Relaxed structures from a DFT study of an adatom of Au on free-standing monolayer MoS2 (2H) under 4% biaxial tension

They can include metastable forms and reference structures, such as a clean host or a free molecule. Learned potentials proposed many of the starting structures, and made any amorphous part.

A slab (AuMo36S72, net moment 1 μB), relaxed in HSE06:
109
Lattice="19.6581 0 0 -9.829 17.0244 0 0 0 19" pbc="T T F"
S -0.009 1.886 6.833
S 3.269 1.89 6.823
S 6.545 1.886 6.82
S 9.82 1.886 6.819
S 13.095 1.886 6.82
S 16.371 1.888 6.823
S -1.65 4.723 6.824
S 1.633 4.723 6.823
S 4.907 4.725 6.821
S 8.183 4.724 6.819
S 11.458 4.724 6.819
S 14.733 4.725 6.821
S -3.286 7.562 6.821
S -0.009 7.559 6.822
S 3.268 7.562 6.82
S 6.544 7.562 6.819
S 9.82 7.561 6.819
S 13.096 7.562 6.82
S -4.923 10.399 6.82
S -1.647 10.398 6.82
S 1.629 10.398 6.82
S 4.905 10.399 6.819
S 8.182 10.398 6.819
S 11.458 10.398 6.82
S -6.562 13.235 6.821
S -3.286 13.236 6.82
S -0.009 13.236 6.82
S 3.267 13.236 6.82
S 6.543 13.235 6.82
S 9.82 13.235 6.821
S -8.202 16.071 6.824
S -4.926 16.075 6.822
S -1.648 16.073 6.82
S 1.629 16.073 6.82
S 4.907 16.074 6.822
S 8.182 16.071 6.823
Mo 1.636 2.836 8.334
Mo 4.91 2.833 8.331
Mo 8.183 2.832 8.329
Mo 11.457 2.832 8.329
Mo 14.73 2.833 8.33
Mo 18.003 2.834 8.336
Mo -0.008 5.668 8.333
Mo 3.27 5.673 8.331
Mo 6.545 5.671 8.329
Mo 9.82 5.67 8.329
Mo 13.095 5.67 8.33
Mo 16.37 5.672 8.331
Mo -1.648 8.507 8.33
Mo 1.63 8.507 8.33
Mo 4.906 8.508 8.329
Mo 8.182 8.507 8.329
Mo 11.458 8.507 8.329
Mo 14.734 8.508 8.33
Mo -3.285 11.344 8.33
Mo -0.009 11.344 8.329
Mo 3.267 11.344 8.329
Mo 6.543 11.344 8.329
Mo 9.82 11.343 8.329
Mo 13.097 11.344 8.33
Mo -4.924 14.181 8.33
Mo -1.648 14.182 8.329
Mo 1.629 14.182 8.329
Mo 4.905 14.181 8.33
Mo 8.18 14.177 8.33
Mo 11.459 14.178 8.331
Mo -6.563 17.02 8.333
Mo -3.285 17.019 8.33
Mo -0.009 17.019 8.329
Mo 3.267 17.019 8.33
Mo 6.544 17.019 8.333
Mo 9.818 17.011 8.336
S -0.017 1.881 9.837
S 3.276 1.887 9.845
S 6.547 1.886 9.84
S 9.82 1.886 9.839
S 13.093 1.886 9.84
S 16.365 1.887 9.845
S -1.651 4.729 9.845
S 1.634 4.731 9.845
S 4.909 4.726 9.84
S 8.183 4.724 9.839
S 11.457 4.724 9.839
S 14.731 4.725 9.84
S -3.287 7.563 9.84
S -0.009 7.562 9.84
S 3.269 7.564 9.84
S 6.545 7.562 9.839
S 9.82 7.561 9.839
S 13.096 7.562 9.839
S -4.923 10.399 9.84
S -1.647 10.399 9.839
S 1.629 10.399 9.839
S 4.905 10.399 9.839
S 8.181 10.398 9.839
S 11.458 10.398 9.839
S -6.561 13.234 9.84
S -3.285 13.236 9.839
S -0.009 13.236 9.839
S 3.267 13.236 9.839
S 6.542 13.233 9.84
S 9.819 13.232 9.84
S -8.197 16.068 9.845
S -4.923 16.073 9.84
S -1.647 16.073 9.839
S 1.628 16.073 9.839
S 4.904 16.072 9.841
S 8.178 16.066 9.845
Au -0.303 1.71 12.181

A slab (AuMo36S72, net moment 1 μB), relaxed in HSE06:
109
Lattice="19.6581 0 0 -9.829 17.0244 0 0 0 19" pbc="T T F"
S 0.003 1.891 6.815
S 3.278 1.892 6.812
S 6.553 1.891 6.811
S 9.829 1.891 6.811
S 13.104 1.892 6.812
S 16.379 1.891 6.815
S -1.638 4.726 6.813
S 1.639 4.729 6.811
S 4.915 4.729 6.811
S 8.191 4.728 6.81
S 11.467 4.729 6.811
S 14.743 4.729 6.811
S -3.276 7.565 6.811
S 0 7.565 6.811
S 3.276 7.566 6.81
S 6.553 7.565 6.811
S 9.829 7.565 6.811
S 13.106 7.566 6.811
S -4.915 10.403 6.811
S -1.638 10.403 6.811
S 1.639 10.403 6.811
S 4.914 10.402 6.811
S 8.191 10.401 6.812
S 11.468 10.402 6.811
S -6.555 13.242 6.813
S -3.277 13.241 6.811
S 0.001 13.241 6.811
S 3.279 13.242 6.813
S 6.555 13.238 6.815
S 9.827 13.238 6.815
S -8.19 16.081 6.815
S -4.913 16.078 6.811
S -1.638 16.078 6.811
S 1.637 16.078 6.811
S 4.914 16.081 6.815
S 8.191 16.078 6.824
Mo 0.006 0.003 8.327
Mo 3.28 0 8.322
Mo 6.554 -0.001 8.321
Mo 9.828 -0.001 8.321
Mo 13.102 0 8.322
Mo 16.376 0.003 8.328
Mo -1.638 2.836 8.324
Mo 1.641 2.84 8.322
Mo 4.916 2.837 8.321
Mo 8.191 2.837 8.32
Mo 11.466 2.837 8.321
Mo 14.741 2.84 8.322
Mo -3.276 5.674 8.321
Mo 0.001 5.674 8.321
Mo 3.277 5.675 8.32
Mo 6.553 5.674 8.32
Mo 9.829 5.674 8.32
Mo 13.105 5.675 8.321
Mo -4.914 8.512 8.32
Mo -1.638 8.511 8.32
Mo 1.638 8.512 8.32
Mo 4.914 8.511 8.32
Mo 8.191 8.51 8.321
Mo 11.468 8.511 8.321
Mo -6.553 11.348 8.321
Mo -3.276 11.349 8.32
Mo 0 11.349 8.32
Mo 3.277 11.348 8.321
Mo 6.552 11.345 8.322
Mo 9.83 11.345 8.322
Mo -8.192 14.187 8.324
Mo -4.914 14.187 8.321
Mo -1.638 14.186 8.32
Mo 1.638 14.187 8.321
Mo 4.916 14.187 8.324
Mo 8.191 14.179 8.327
S 0.004 1.897 9.836
S 3.28 1.893 9.831
S 6.554 1.891 9.83
S 9.828 1.891 9.83
S 13.102 1.893 9.832
S 16.378 1.897 9.836
S -1.638 4.729 9.832
S 1.64 4.731 9.831
S 4.915 4.729 9.83
S 8.191 4.728 9.83
S 11.467 4.729 9.83
S 14.742 4.731 9.832
S -3.276 7.566 9.83
S 0 7.566 9.83
S 3.276 7.566 9.83
S 6.553 7.565 9.83
S 9.829 7.565 9.83
S 13.106 7.566 9.83
S -4.914 10.403 9.83
S -1.638 10.403 9.83
S 1.638 10.403 9.83
S 4.913 10.4 9.832
S 8.191 10.399 9.832
S 11.469 10.4 9.832
S -6.552 13.24 9.831
S -3.276 13.24 9.83
S 0 13.24 9.83
S 3.276 13.24 9.831
S 6.549 13.233 9.836
S 9.833 13.233 9.836
S -8.183 16.078 9.836
S -4.911 16.078 9.831
S -1.638 16.077 9.83
S 1.635 16.078 9.832
S 4.907 16.078 9.836
S 8.191 16.08 9.827
Au 8.188 16.156 12.19

A slab (AuMo36S72, net moment 1 μB), relaxed in HSE06:
109
Lattice="19.6581 0 0 -9.829 17.0244 0 0 0 19" pbc="T T F"
S -0.002 1.89 6.835
S 3.276 1.894 6.826
S 6.553 1.89 6.822
S 9.827 1.89 6.821
S 13.102 1.89 6.821
S 16.378 1.892 6.824
S -1.642 4.727 6.826
S 1.64 4.727 6.825
S 4.915 4.729 6.823
S 8.19 4.728 6.821
S 11.465 4.728 6.821
S 14.741 4.729 6.822
S -3.278 7.566 6.822
S -0.001 7.563 6.824
S 3.276 7.566 6.822
S 6.552 7.566 6.821
S 9.828 7.565 6.821
S 13.104 7.566 6.821
S -4.916 10.403 6.822
S -1.64 10.402 6.822
S 1.636 10.402 6.822
S 4.912 10.403 6.821
S 8.189 10.402 6.821
S 11.466 10.402 6.822
S -6.554 13.239 6.823
S -3.278 13.24 6.823
S -0.002 13.24 6.822
S 3.275 13.24 6.822
S 6.55 13.239 6.822
S 9.828 13.238 6.823
S -8.194 16.075 6.826
S -4.918 16.079 6.824
S -1.64 16.077 6.822
S 1.636 16.077 6.822
S 4.914 16.078 6.824
S 8.19 16.075 6.825
Mo 3.274 0 8.335
Mo 6.552 -0.001 8.333
Mo 9.827 -0.002 8.332
Mo 13.103 -0.001 8.332
Mo 16.38 -0.001 8.334
Mo 1.644 2.84 8.336
Mo 4.918 2.837 8.333
Mo 8.19 2.836 8.331
Mo 11.465 2.836 8.331
Mo 14.738 2.837 8.332
Mo 18.01 2.838 8.338
Mo -0.001 5.672 8.335
Mo 3.278 5.677 8.333
Mo 6.553 5.675 8.332
Mo 9.828 5.674 8.331
Mo 13.103 5.674 8.331
Mo 16.378 5.676 8.333
Mo -1.64 8.511 8.332
Mo 1.637 8.511 8.332
Mo 4.914 8.512 8.331
Mo 8.19 8.511 8.331
Mo 11.466 8.511 8.331
Mo 14.742 8.512 8.332
Mo -3.278 11.348 8.332
Mo -0.002 11.348 8.332
Mo 3.274 11.348 8.332
Mo 6.551 11.348 8.331
Mo 9.828 11.347 8.331
Mo 13.104 11.348 8.332
Mo -4.916 14.185 8.333
Mo -1.64 14.186 8.332
Mo 1.636 14.186 8.332
Mo 4.913 14.185 8.332
Mo 8.188 14.181 8.332
Mo 11.466 14.182 8.334
Mo 9.825 17.015 8.338
S -0.011 1.885 9.839
S 3.283 1.891 9.847
S 6.555 1.89 9.843
S 9.828 1.89 9.841
S 13.101 1.89 9.842
S 16.372 1.891 9.846
S -1.643 4.733 9.846
S 1.642 4.735 9.847
S 4.917 4.73 9.842
S 8.191 4.728 9.841
S 11.465 4.728 9.841
S 14.738 4.729 9.842
S -3.279 7.567 9.842
S -0.001 7.566 9.842
S 3.277 7.568 9.843
S 6.552 7.566 9.841
S 9.828 7.565 9.84
S 13.103 7.566 9.841
S -4.916 10.402 9.842
S -1.64 10.403 9.842
S 1.637 10.403 9.842
S 4.913 10.403 9.841
S 8.189 10.402 9.841
S 11.466 10.402 9.841
S -6.553 13.238 9.843
S -3.278 13.24 9.842
S -0.002 13.24 9.841
S 3.274 13.24 9.841
S 6.549 13.237 9.842
S 9.827 13.236 9.842
S -8.19 16.072 9.847
S -4.916 16.077 9.843
S -1.639 16.077 9.842
S 1.636 16.077 9.841
S 4.912 16.077 9.842
S 8.186 16.07 9.846
Au -0.33 1.715 12.179

A slab (AuMo36S72, charge -1, net moment 2 μB), relaxed in HSE06:
109
Lattice="19.6581 0 0 -9.829 17.0244 0 0 0 19" pbc="T T F"
S -0.003 1.889 6.829
S 3.277 1.894 6.816
S 6.551 1.891 6.812
S 9.827 1.889 6.811
S 13.102 1.89 6.812
S 16.376 1.893 6.815
S -1.643 4.729 6.814
S 1.639 4.729 6.816
S 4.914 4.728 6.814
S 8.19 4.728 6.811
S 11.464 4.728 6.811
S 14.739 4.727 6.813
S -3.28 7.567 6.812
S -0.002 7.563 6.814
S 3.276 7.567 6.812
S 6.55 7.567 6.812
S 9.826 7.564 6.811
S 13.104 7.566 6.811
S -4.916 10.402 6.811
S -1.639 10.403 6.812
S 1.635 10.403 6.812
S 4.912 10.402 6.812
S 8.189 10.403 6.812
S 11.464 10.403 6.811
S -6.553 13.239 6.812
S -3.278 13.241 6.812
S -0.002 13.239 6.812
S 3.275 13.241 6.812
S 6.548 13.24 6.813
S 9.827 13.237 6.814
S -8.195 16.075 6.815
S -4.918 16.077 6.814
S -1.639 16.078 6.812
S 1.636 16.078 6.812
S 4.914 16.077 6.815
S 8.189 16.075 6.816
Mo 3.273 -0.001 8.322
Mo 6.551 -0.001 8.319
Mo 9.827 -0.002 8.319
Mo 13.103 -0.001 8.32
Mo 16.38 -0.001 8.323
Mo 1.647 2.841 8.326
Mo 4.917 2.836 8.32
Mo 8.19 2.836 8.318
Mo 11.464 2.836 8.319
Mo 14.737 2.836 8.32
Mo 18.007 2.842 8.324
Mo -0.003 5.673 8.322
Mo 3.277 5.677 8.321
Mo 6.552 5.675 8.319
Mo 9.827 5.674 8.318
Mo 13.101 5.675 8.318
Mo 16.377 5.676 8.32
Mo -1.641 8.512 8.319
Mo 1.636 8.512 8.319
Mo 4.913 8.512 8.319
Mo 8.189 8.511 8.318
Mo 11.465 8.511 8.318
Mo 14.74 8.512 8.318
Mo -3.278 11.349 8.318
Mo -0.002 11.349 8.319
Mo 3.274 11.349 8.319
Mo 6.55 11.348 8.319
Mo 9.827 11.347 8.319
Mo 13.103 11.348 8.318
Mo -4.916 14.185 8.319
Mo -1.64 14.186 8.318
Mo 1.636 14.186 8.319
Mo 4.912 14.185 8.32
Mo 8.186 14.182 8.32
Mo 11.467 14.182 8.32
Mo 9.827 17.011 8.326
S -0.006 1.886 9.817
S 3.284 1.891 9.831
S 6.554 1.891 9.827
S 9.827 1.889 9.826
S 13.101 1.891 9.827
S 16.37 1.893 9.831
S -1.645 4.735 9.83
S 1.639 4.736 9.831
S 4.916 4.729 9.826
S 8.191 4.728 9.825
S 11.463 4.729 9.825
S 14.737 4.729 9.826
S -3.281 7.569 9.826
S -0.003 7.566 9.826
S 3.276 7.569 9.827
S 6.551 7.567 9.825
S 9.827 7.564 9.825
S 13.103 7.566 9.825
S -4.917 10.402 9.825
S -1.639 10.404 9.825
S 1.635 10.404 9.826
S 4.912 10.402 9.826
S 8.189 10.402 9.826
S 11.465 10.402 9.825
S -6.551 13.237 9.826
S -3.278 13.24 9.825
S -0.002 13.239 9.826
S 3.274 13.24 9.826
S 6.548 13.238 9.827
S 9.827 13.235 9.826
S -8.19 16.07 9.83
S -4.916 16.076 9.826
S -1.639 16.077 9.825
S 1.635 16.078 9.826
S 4.912 16.076 9.827
S 8.186 16.07 9.832
Au -0.101 1.81 12.189

A slab (AuMo36S72, charge -1), relaxed in HSE06:
109
Lattice="19.6581 0 0 -9.829 17.0244 0 0 0 19" pbc="T T F"
S -0.008 1.885 6.947
S 3.283 1.884 6.922
S 6.552 1.887 6.925
S 9.825 1.888 6.926
S 13.106 1.892 6.932
S 16.381 1.889 6.941
S -1.64 4.718 6.949
S 1.635 4.741 6.919
S 4.913 4.727 6.926
S 8.19 4.726 6.925
S 11.465 4.727 6.927
S 14.742 4.729 6.929
S -3.278 7.564 6.936
S -0.004 7.564 6.932
S 3.273 7.568 6.925
S 6.55 7.566 6.924
S 9.827 7.564 6.926
S 13.106 7.565 6.93
S -4.915 10.403 6.931
S -1.64 10.403 6.932
S 1.634 10.405 6.929
S 4.91 10.402 6.926
S 8.189 10.402 6.926
S 11.467 10.404 6.93
S -6.555 13.241 6.936
S -3.279 13.241 6.932
S -0.003 13.24 6.929
S 3.275 13.24 6.929
S 6.554 13.241 6.932
S 9.828 13.24 6.931
S -8.2 16.081 6.947
S -4.92 16.076 6.932
S -1.64 16.075 6.929
S 1.637 16.077 6.93
S 4.91 16.075 6.93
S 8.189 16.078 6.939
Mo 3.277 0.001 8.444
Mo 9.826 -0.001 8.436
Mo 4.913 2.832 8.431
Mo 8.19 2.835 8.434
Mo 11.461 2.835 8.435
Mo 14.741 2.846 8.438
Mo 1.652 2.851 8.403
Mo 0.006 5.676 8.443
Mo 3.271 5.675 8.431
Mo 6.553 5.674 8.431
Mo 9.826 5.672 8.433
Mo 13.102 5.673 8.437
Mo 16.37 5.672 8.444
Mo -4.915 8.512 8.439
Mo -1.637 8.512 8.441
Mo 1.635 8.514 8.436
Mo 4.913 8.511 8.433
Mo 8.188 8.51 8.433
Mo 11.465 8.51 8.435
Mo -6.554 11.348 8.439
Mo -3.277 11.35 8.44
Mo 3.274 11.347 8.436
Mo 6.549 11.343 8.434
Mo 9.826 11.345 8.437
Mo -0.001 11.35 8.438
Mo -4.914 14.188 8.441
Mo -1.639 14.186 8.438
Mo 1.635 14.185 8.438
Mo 4.91 14.188 8.439
Mo 8.196 14.182 8.44
Mo 11.46 14.179 8.444
Mo -3.278 17.021 8.437
Mo 3.276 17.019 8.44
Mo 6.543 17.016 8.443
Mo 18.01 2.821 8.466
Mo 9.812 17.018 8.463
S 3.272 1.901 9.938
S 6.551 1.892 9.943
S 9.825 1.89 9.944
S 13.103 1.889 9.945
S 1.645 4.725 9.941
S 4.912 4.726 9.936
S 8.188 4.727 9.941
S 11.462 4.727 9.942
S -3.279 7.566 9.948
S 0 7.567 9.948
S 3.277 7.566 9.942
S 6.55 7.564 9.941
S 9.825 7.563 9.941
S 13.103 7.566 9.944
S -4.917 10.402 9.948
S -1.638 10.404 9.947
S 1.636 10.403 9.945
S 4.912 10.401 9.943
S 8.187 10.399 9.943
S 11.466 10.401 9.945
S -6.554 13.238 9.949
S -3.277 13.241 9.948
S -0.002 13.24 9.947
S 3.273 13.238 9.945
S 6.548 13.239 9.945
S -4.914 16.078 9.948
S -1.64 16.077 9.945
S 1.634 16.077 9.945
S -0.045 1.865 9.999
S 16.375 1.883 9.965
S -1.636 4.735 9.955
S 14.731 4.731 9.953
S 9.826 13.229 9.953
S -8.186 16.077 9.957
S 4.906 16.073 9.953
S 8.181 16.073 9.964
Au 18.414 1.189 12.081

A slab (AuMo36S72, charge +1), relaxed in rev-vdW-DF2:
109
Lattice="19.7809 0 0 -9.8905 17.1308 0 0 0 19" pbc="T T F"
S 0.01 1.915 6.891
S 3.303 1.907 6.896
S 6.596 1.906 6.891
S 9.888 1.906 6.892
S 13.181 1.906 6.898
S 16.473 1.915 6.892
S -1.649 4.759 6.895
S 1.652 4.763 6.893
S 4.948 4.759 6.891
S 8.242 4.758 6.892
S 11.535 4.759 6.892
S 14.831 4.763 6.894
S -3.298 7.614 6.891
S 0 7.614 6.891
S 3.298 7.613 6.891
S 6.595 7.611 6.892
S 9.889 7.61 6.892
S 13.186 7.613 6.892
S -4.946 10.468 6.891
S -1.649 10.469 6.891
S 1.649 10.468 6.891
S 4.943 10.463 6.894
S 8.242 10.462 6.898
S 11.54 10.463 6.894
S -6.594 13.323 6.895
S -3.296 13.324 6.891
S 0 13.324 6.891
S 3.296 13.324 6.896
S 6.588 13.309 6.893
S 9.895 13.309 6.892
S -8.227 16.181 6.891
S -4.939 16.18 6.893
S -1.648 16.18 6.891
S 1.643 16.18 6.894
S 4.93 16.182 6.893
S 8.241 16.179 6.916
Mo 0.035 0.02 8.424
Mo 3.307 0 8.425
Mo 6.597 0.002 8.421
Mo 9.887 0.002 8.422
Mo 13.176 0 8.427
Mo 16.449 0.02 8.426
Mo -1.649 2.856 8.424
Mo 1.654 2.864 8.425
Mo 4.95 2.858 8.422
Mo 8.242 2.856 8.422
Mo 11.534 2.858 8.424
Mo 14.83 2.864 8.427
Mo -3.299 5.712 8.422
Mo 0.002 5.712 8.421
Mo 3.3 5.712 8.421
Mo 6.595 5.709 8.422
Mo 9.889 5.709 8.422
Mo 13.183 5.712 8.422
Mo -4.946 8.565 8.421
Mo -1.649 8.565 8.42
Mo 1.649 8.565 8.42
Mo 4.945 8.561 8.422
Mo 8.242 8.56 8.424
Mo 11.538 8.561 8.422
Mo -6.593 11.417 8.422
Mo -3.297 11.42 8.42
Mo 0 11.42 8.42
Mo 3.296 11.418 8.423
Mo 6.588 11.411 8.427
Mo 9.896 11.411 8.426
Mo 8.242 14.235 8.426
Mo -8.241 14.275 8.424
Mo -4.943 14.276 8.421
Mo -1.649 14.276 8.42
Mo 1.645 14.276 8.423
Mo 4.944 14.275 8.425
S 0.011 1.917 9.95
S -3.297 7.616 9.95
S 0 7.615 9.95
S -4.944 10.467 9.95
S -1.649 10.468 9.948
S -3.295 13.323 9.95
S -8.225 16.182 9.95
S 8.243 16.18 9.857
S 3.306 1.908 9.951
S 6.597 1.905 9.951
S 9.886 1.905 9.952
S 13.178 1.909 9.953
S 16.473 1.917 9.951
S -1.648 4.763 9.95
S 1.653 4.768 9.951
S 4.948 4.76 9.951
S 8.242 4.758 9.951
S 11.535 4.76 9.953
S 14.831 4.768 9.952
S 3.297 7.613 9.951
S 6.593 7.609 9.952
S 9.89 7.609 9.953
S 13.187 7.613 9.951
S 1.646 10.467 9.95
S 4.939 10.459 9.953
S 8.242 10.458 9.953
S 11.545 10.46 9.952
S -6.59 13.322 9.95
S -0.003 13.323 9.95
S 3.293 13.321 9.951
S 6.587 13.307 9.952
S 9.897 13.308 9.951
S -4.935 16.178 9.951
S -1.649 16.179 9.951
S 1.637 16.178 9.953
S 4.928 16.182 9.952
Au 8.257 16.187 12.109

A slab (AuMo36S72, net moment 1 μB), relaxed in rev-vdW-DF2:
109
Lattice="19.7809 0 0 -9.8905 17.1308 0 0 0 19" pbc="T T F"
S 0.001 1.904 6.837
S 3.3 1.906 6.834
S 6.596 1.903 6.834
S 9.89 1.903 6.834
S 13.184 1.902 6.833
S 16.479 1.904 6.831
S -1.652 4.761 6.832
S 1.653 4.76 6.834
S 4.947 4.76 6.835
S 8.243 4.759 6.834
S 11.538 4.759 6.834
S 14.834 4.76 6.833
S -3.298 7.615 6.834
S 0 7.612 6.835
S 3.297 7.616 6.834
S 6.594 7.614 6.834
S 9.89 7.614 6.834
S 13.187 7.614 6.834
S -4.945 10.469 6.834
S -1.649 10.469 6.835
S 1.648 10.469 6.835
S 4.944 10.469 6.834
S 8.241 10.468 6.834
S 11.539 10.468 6.834
S -6.593 13.323 6.835
S -3.297 13.324 6.835
S -0.001 13.324 6.835
S 3.296 13.324 6.834
S 6.591 13.322 6.833
S 9.89 13.322 6.833
S -8.242 16.175 6.833
S -4.947 16.18 6.836
S -1.649 16.179 6.835
S 1.647 16.178 6.834
S 4.945 16.179 6.834
S 8.24 16.174 6.831
Mo 3.295 0.001 8.364
Mo 6.594 0 8.364
Mo 9.89 0 8.363
Mo 13.186 0 8.363
Mo 16.484 0 8.362
Mo 1.657 2.86 8.36
Mo 4.95 2.856 8.363
Mo 8.243 2.855 8.363
Mo 11.537 2.855 8.362
Mo 14.831 2.856 8.36
Mo 18.123 2.858 8.359
Mo -3.3 5.712 8.362
Mo 0 5.709 8.363
Mo 3.3 5.714 8.363
Mo 6.595 5.711 8.363
Mo 9.89 5.71 8.363
Mo 13.186 5.711 8.362
Mo -4.946 8.566 8.363
Mo -1.649 8.565 8.363
Mo 1.649 8.565 8.363
Mo 4.945 8.566 8.363
Mo 8.242 8.565 8.363
Mo 11.539 8.565 8.363
Mo -6.594 11.42 8.363
Mo -3.297 11.42 8.363
Mo -0.001 11.42 8.363
Mo 3.296 11.42 8.363
Mo 6.592 11.42 8.362
Mo 9.89 11.419 8.362
Mo -8.242 14.272 8.362
Mo -4.946 14.275 8.364
Mo -1.649 14.276 8.363
Mo 1.648 14.275 8.363
Mo 4.944 14.275 8.363
Mo 8.24 14.271 8.36
Mo 9.888 17.121 8.36
S -0.013 1.896 9.868
S 3.303 1.904 9.894
S 6.596 1.903 9.892
S 9.89 1.903 9.892
S 13.185 1.903 9.891
S 16.479 1.904 9.892
S -1.652 4.761 9.893
S 1.652 4.764 9.894
S 4.948 4.76 9.891
S 8.243 4.759 9.891
S 11.538 4.758 9.891
S 14.833 4.759 9.89
S -3.298 7.615 9.892
S 0 7.613 9.892
S 3.298 7.616 9.892
S 6.594 7.614 9.891
S 9.89 7.614 9.891
S 13.187 7.614 9.891
S -4.945 10.469 9.892
S -1.649 10.469 9.892
S 1.648 10.469 9.892
S 4.945 10.469 9.892
S 8.242 10.468 9.891
S 11.538 10.468 9.891
S -6.593 13.322 9.892
S -3.297 13.324 9.892
S -0.001 13.324 9.892
S 3.296 13.324 9.891
S 6.592 13.322 9.891
S 9.889 13.322 9.891
S -8.242 16.175 9.893
S -4.946 16.179 9.892
S -1.649 16.179 9.892
S 1.648 16.179 9.891
S 4.945 16.179 9.891
S 8.24 16.174 9.892
Au -0.35 1.707 12.169

A slab (AuMo36S72, charge -1), relaxed in r2SCAN+rVV10:
109
Lattice="19.7951 0 0 -9.8976 17.1431 0 0 0 19" pbc="T T F"
S -0.003 1.901 7.019
S 3.308 1.9 6.995
S 6.602 1.902 7
S 9.898 1.902 7.001
S 13.199 1.906 7.004
S 16.502 1.902 7.016
S -1.648 4.753 7.022
S 1.649 4.775 6.993
S 4.95 4.762 7
S 8.25 4.761 6.999
S 11.549 4.761 7.001
S 14.851 4.768 7
S -3.295 7.618 7.01
S 0 7.619 7.008
S 3.298 7.623 7
S 6.599 7.62 6.999
S 9.901 7.62 7
S 13.202 7.621 7.003
S -4.945 10.479 7.007
S -1.647 10.478 7.009
S 1.65 10.48 7.005
S 4.948 10.477 7.001
S 8.25 10.477 6.999
S 11.552 10.478 7.003
S -6.597 13.337 7.011
S -3.298 13.336 7.009
S 0.003 13.336 7.007
S 3.303 13.337 7.008
S 6.602 13.335 7.005
S 9.902 13.335 7.003
S -8.253 16.194 7.019
S -4.951 16.191 7.008
S -1.647 16.19 7.006
S 1.655 16.192 7.008
S 4.953 16.192 7.01
S 8.249 16.196 7.013
Mo 3.3 0.003 8.527
Mo 6.601 0 8.521
Mo 9.899 0.002 8.521
Mo 13.203 -0.001 8.527
Mo 18.144 2.844 8.548
Mo 1.663 2.872 8.486
Mo 4.951 2.853 8.514
Mo 8.25 2.856 8.518
Mo 11.545 2.857 8.516
Mo 14.848 2.87 8.51
Mo 0.009 5.716 8.526
Mo 3.297 5.716 8.514
Mo 6.601 5.715 8.514
Mo 9.899 5.714 8.516
Mo 13.198 5.715 8.518
Mo 16.49 5.714 8.527
Mo -4.945 8.573 8.523
Mo -1.646 8.574 8.525
Mo 1.65 8.575 8.521
Mo 4.95 8.573 8.517
Mo 8.249 8.572 8.515
Mo 11.55 8.573 8.518
Mo -6.596 11.43 8.523
Mo -3.296 11.432 8.525
Mo 0.003 11.432 8.524
Mo 3.302 11.429 8.521
Mo 6.599 11.424 8.516
Mo 9.899 11.426 8.518
Mo -4.946 14.289 8.525
Mo -1.646 14.288 8.524
Mo 1.652 14.288 8.524
Mo 4.952 14.29 8.526
Mo 8.256 14.285 8.516
Mo 11.544 14.283 8.527
Mo 6.599 17.139 8.534
Mo 9.889 17.141 8.544
S 3.295 1.915 10.03
S 6.6 1.907 10.035
S 9.899 1.906 10.037
S 13.202 1.908 10.035
S -1.645 4.768 10.049
S 1.659 4.759 10.033
S 4.95 4.761 10.028
S 8.249 4.762 10.032
S 11.547 4.761 10.032
S 14.84 4.766 10.042
S -3.298 7.62 10.041
S 0.004 7.621 10.04
S 3.302 7.62 10.034
S 6.6 7.618 10.032
S 9.898 7.618 10.032
S 13.198 7.621 10.036
S -4.947 10.477 10.04
S -1.647 10.479 10.04
S 1.652 10.478 10.039
S 4.951 10.475 10.036
S 8.249 10.474 10.033
S 11.549 10.476 10.036
S -6.597 13.334 10.041
S -3.296 13.336 10.041
S 0.003 13.336 10.042
S 3.302 13.333 10.04
S 6.601 13.332 10.038
S 9.898 13.325 10.043
S -4.946 16.194 10.04
S -1.648 16.193 10.039
S 1.65 16.193 10.04
S -0.025 1.89 10.086
S 16.502 1.898 10.068
S -8.242 16.191 10.052
S 4.948 16.189 10.052
S 8.246 16.192 10.064
Au 18.313 1.069 12.007
